Relaxed surfaces of TiTe2 (P-3m1)

Miller indices refer to the conventional cell with roughly a = 3.8 Å, c = 6.5 Å. A slab's termination, or an adsorbate's site, needn't be the most stable one. Unless it was free, the lattice is the bulk crystal's, which may come from another functional.

A (0001) slab (4 Te and 2 Ti atoms), relaxed in RPBE:
6
Lattice="3.7864 0 0 -1.8932 3.2791 0 0 0 24.8433" pbc="T T F"
Te 1.893 1.093 6.083
Ti 0 0 7.835
Te 0 2.186 9.586
Te 1.893 1.093 15.258
Ti 0 0 17.009
Te 0 2.186 18.76

A (0001) slab with H added as an adsorbate (1 H, 12 Te and 6 Ti atoms), relaxed in RPBE with the first 9 atoms held:
19
Lattice="0 6.5582 0 -5.6795 3.2791 0 0 0 24.8433" pbc="T T F"
Te -1.893 1.093 4.833
Te -3.786 4.372 4.833
Te 0 4.372 4.833
Ti 0 0 6.585
Ti -1.893 3.279 6.585
Ti -3.786 6.558 6.585
Te -3.786 2.186 8.336
Te 0 2.186 8.336
Te -1.893 5.465 8.336
Te -1.879 1.085 14.017
Te -3.814 4.37 13.989
Te -0.012 4.397 13.989
Ti -1.896 3.3 15.706
Ti -3.806 6.55 15.706
Ti -5.673 3.276 15.782
H -0.722 0.417 17.458
Te -3.772 2.178 17.504
Te -2.006 5.388 17.546
Te -5.669 5.601 17.546

A (0001) slab with H added as an adsorbate (1 H, 12 Te and 6 Ti atoms), relaxed in RPBE with the first 9 atoms held:
19
Lattice="0 6.5582 0 -5.6795 3.2791 0 0 0 24.8433" pbc="T T F"
Te -1.893 1.093 4.833
Te -3.786 4.372 4.833
Te 0 4.372 4.833
Ti 0 0 6.585
Ti -1.893 3.279 6.585
Ti -3.786 6.558 6.585
Te -3.786 2.186 8.336
Te 0 2.186 8.336
Te -1.893 5.465 8.336
Te -3.639 4.372 13.905
Te 0 4.372 13.905
Te -1.819 7.524 13.905
Ti -1.819 3.049 15.627
Ti -5.444 3.33 15.627
Ti -3.874 6.609 15.627
Te -1.819 5.422 17.129
Te -3.712 2.143 17.444
Te -5.606 5.422 17.444
H -1.819 5.422 18.815

A (0001) slab with H added as an adsorbate (1 H, 12 Te and 6 Ti atoms), relaxed in RPBE with the first 12 atoms held:
19
Lattice="0 6.5582 0 -5.6795 3.2791 0 0 0 24.8433" pbc="T T F"
Te -1.893 1.093 4.833
Te -3.786 4.372 4.833
Te 0 4.372 4.833
Ti 0 0 6.585
Ti -1.893 3.279 6.585
Ti -3.786 6.558 6.585
Te -3.786 2.186 8.336
Te 0 2.186 8.336
Te -1.893 5.465 8.336
Te -1.893 1.093 14.008
Te -3.786 4.372 14.008
Te 0 4.372 14.008
Ti -1.887 3.289 15.726
Ti -3.791 6.548 15.726
Ti -5.671 3.275 15.774
H -0.712 0.414 17.454
Te -3.771 2.178 17.516
Te -1.99 5.384 17.556
Te -5.658 5.592 17.557

A (0001) slab with OH added as an adsorbate (1 H, 1 O, 12 Te and 6 Ti atoms), relaxed in RPBE with the first 12 atoms held:
20
Lattice="0 6.5582 0 -5.6795 3.2791 0 0 0 24.8433" pbc="T T F"
Te -1.893 1.093 4.833
Te -3.786 4.372 4.833
Te 0 4.372 4.833
Ti 0 0 6.585
Ti -1.893 3.279 6.585
Ti -3.786 6.558 6.585
Te -3.786 2.186 8.336
Te 0 2.186 8.336
Te -1.893 5.465 8.336
Te -1.893 1.093 14.008
Te -3.786 4.372 14.008
Te 0 4.372 14.008
Ti -5.575 3.342 15.744
Ti -3.891 6.622 15.744
Ti -1.894 3.159 15.75
Te -1.894 5.456 17.241
Te -3.789 2.19 17.543
Te -5.677 5.468 17.542
O -1.894 5.316 19.276
H -1.87 6.229 19.622

A (0001) slab with OH added as an adsorbate (1 H, 1 O, 12 Te and 6 Ti atoms), relaxed in RPBE with the first 12 atoms held:
20
Lattice="0 6.5582 0 -5.6795 3.2791 0 0 0 24.8433" pbc="T T F"
Te -1.893 1.093 4.833
Te -3.786 4.372 4.833
Te 0 4.372 4.833
Ti 0 0 6.585
Ti -1.893 3.279 6.585
Ti -3.786 6.558 6.585
Te -3.786 2.186 8.336
Te 0 2.186 8.336
Te -1.893 5.465 8.336
Te -1.893 1.093 14.008
Te -3.786 4.372 14.008
Te 0 4.372 14.008
Ti -0.019 6.548 15.692
Ti -3.704 6.586 15.719
Ti -1.903 3.473 16.03
O -1.893 5.619 16.462
H -1.838 5.556 17.456
Te -3.982 8.59 17.516
Te -5.447 5.305 17.588
Te -1.629 3.756 18.993

A (0001) slab with S added as an adsorbate (1 S, 12 Te and 6 Ti atoms), relaxed in RPBE with the first 9 atoms held:
19
Lattice="0 6.5582 0 -5.6795 3.2791 0 0 0 24.8433" pbc="T T F"
Te -1.893 1.093 4.833
Te -3.786 4.372 4.833
Te 0 4.372 4.833
Ti 0 0 6.585
Ti -1.893 3.279 6.585
Ti -3.786 6.558 6.585
Te -3.786 2.186 8.336
Te 0 2.186 8.336
Te -1.893 5.465 8.336
Te -2.047 1.186 14.223
Te -4.112 4.506 14.201
Te -0.276 4.676 14.222
Ti -2.172 3.392 15.8
Ti -4.108 6.742 15.799
Ti -0.215 0.197 16.242
Te -3.654 2.132 17.712
Te -0.258 2.808 17.713
Te -2.65 5.35 17.801
S -0.569 6.548 18.547

A (0001) slab with S added as an adsorbate (1 S, 12 Te and 6 Ti atoms), relaxed in RPBE with the first 9 atoms held:
19
Lattice="0 6.5582 0 -5.6795 3.2791 0 0 0 24.8433" pbc="T T F"
Te -1.893 1.093 4.833
Te -3.786 4.372 4.833
Te 0 4.372 4.833
Ti 0 0 6.585
Ti -1.893 3.279 6.585
Ti -3.786 6.558 6.585
Te -3.786 2.186 8.336
Te 0 2.186 8.336
Te -1.893 5.465 8.336
Te -1.802 1.04 14.094
Te -3.878 4.319 14.094
Te 0 4.478 14.094
Ti -1.893 3.279 15.688
Ti -3.786 6.558 15.688
Ti 0 0 16.1
Te -3.362 1.941 17.618
Te 0 2.676 17.618
Te -2.318 5.22 17.618
S 0 0 18.411

A (0001) slab with S added as an adsorbate (1 S, 12 Te and 6 Ti atoms), relaxed in RPBE with the first 9 atoms held:
19
Lattice="0 6.5582 0 -5.6795 3.2791 0 0 0 24.8433" pbc="T T F"
Te -1.893 1.093 4.833
Te -3.786 4.372 4.833
Te 0 4.372 4.833
Ti 0 0 6.585
Ti -1.893 3.279 6.585
Ti -3.786 6.558 6.585
Te -3.786 2.186 8.336
Te 0 2.186 8.336
Te -1.893 5.465 8.336
Te -1.832 1.058 14.002
Te -3.672 4.249 14
Te -5.516 7.614 14
Ti -5.674 3.276 15.718
Ti -1.671 3.278 15.724
Ti -3.674 6.367 15.724
Te -3.673 2.12 17.39
Te -5.565 5.397 17.519
Te -1.777 5.4 17.519
S -3.699 2.136 19.679

A (0001) slab (12 Te and 6 Ti atoms), relaxed in RPBE with the first 9 atoms held:
18
Lattice="0 6.5582 0 -5.6795 3.2791 0 0 0 24.8433" pbc="T T F"
Te -1.893 1.093 4.833
Te -3.786 4.372 4.833
Te 0 4.372 4.833
Ti 0 0 6.585
Ti -1.893 3.279 6.585
Ti -3.786 6.558 6.585
Te -3.786 2.186 8.336
Te 0 2.186 8.336
Te -1.893 5.465 8.336
Te -4.288 4.503 13.903
Te -0.501 4.503 13.904
Te -2.395 7.782 13.904
Ti -2.395 3.41 15.651
Ti -4.288 6.688 15.651
Ti -0.501 6.689 15.652
Te -0.502 2.317 17.398
Te -2.395 5.596 17.399
Te -4.288 8.875 17.398

A (0001) slab with H added as an adsorbate (1 H, 12 Te and 6 Ti atoms), relaxed in RPBE with the first 9 atoms held:
19
Lattice="0 6.5475 0 -5.6703 3.2737 0 0 0 24.7723" pbc="T T F"
Te -1.89 1.091 4.728
Te -3.78 4.365 4.728
Te 0 4.365 4.728
Ti 0 0 6.482
Ti -1.89 3.274 6.482
Ti -3.78 6.548 6.482
Te -3.78 2.182 8.236
Te 0 2.182 8.236
Te -1.89 5.456 8.236
Te -3.78 4.334 13.994
Te -5.654 7.645 14.019
Te -1.859 7.608 13.994
Ti -1.891 3.252 15.714
Ti -3.748 6.525 15.714
Ti -5.654 3.271 15.788
Te -5.654 5.464 17.516
H -5.654 8.981 17.465
Te -3.64 2.115 17.554
Te -1.998 5.389 17.553

A (0001) slab with H added as an adsorbate (1 H, 12 Te and 6 Ti atoms), relaxed in RPBE with the first 9 atoms held:
19
Lattice="0 6.5475 0 -5.6703 3.2737 0 0 0 24.7723" pbc="T T F"
Te -1.89 1.091 4.728
Te -3.78 4.365 4.728
Te 0 4.365 4.728
Ti 0 0 6.482
Ti -1.89 3.274 6.482
Ti -3.78 6.548 6.482
Te -3.78 2.182 8.236
Te 0 2.182 8.236
Te -1.89 5.456 8.236
Te -1.818 1.118 13.809
Te 0 4.266 13.809
Te -3.853 4.392 13.809
Ti -2.05 3.351 15.534
Ti 0 6.348 15.534
Ti -3.62 6.625 15.534
Te 0 2.167 17.039
Te -1.89 5.441 17.353
Te -3.78 8.715 17.353
H 0 2.167 18.726
